Relaxed structures from a DFT study of a free-standing (101) film of 6 cation layers cut from rutile (P42/mnm) SnO2; bare

They can include metastable forms, forms that only their symmetry keeps from distorting, and reference structures, such as a clean host or a free molecule. Many lattices were held, and may come from another functional. Learned potentials proposed many of the starting structures, and made any amorphous part.

A film (24 O and 12 Sn atoms), relaxed in r2SCAN+rVV10:
36
Lattice="4.7479 0 0 0 5.7259 0 0 0 28.9" pbc="T T F"
O 3.902 1.496 6.981
O 3.279 4.359 6.98
Sn 2.585 0.26 7.85
Sn 4.597 3.123 7.85
O 1.5 1.976 8.544
O 0.933 4.839 8.544
O 3.312 0.445 9.734
O 3.869 3.308 9.734
Sn 2.366 2.128 10.458
Sn 0.068 4.99 10.458
O 0.932 0.938 11.27
O 1.503 3.801 11.27
O 3.293 2.227 12.318
O 3.889 5.09 12.318
Sn 0.015 1.044 13.126
Sn 2.42 3.907 13.126
O 0.935 2.72 13.917
O 1.499 5.583 13.917
O 3.873 1.168 14.983
O 3.309 4.031 14.983
Sn 0.046 2.844 15.774
Sn 2.389 5.707 15.774
O 1.516 1.662 16.581
O 0.919 4.524 16.581
O 3.306 0.087 17.629
O 3.877 2.95 17.629
Sn 2.443 1.761 18.442
Sn 4.74 4.624 18.442
O 0.939 0.58 19.166
O 1.496 3.443 19.166
O 3.308 1.912 20.356
O 3.876 4.775 20.356
Sn 2.224 3.627 21.05
Sn 0.212 0.764 21.05
O 0.906 2.392 21.92
O 1.531 5.255 21.919
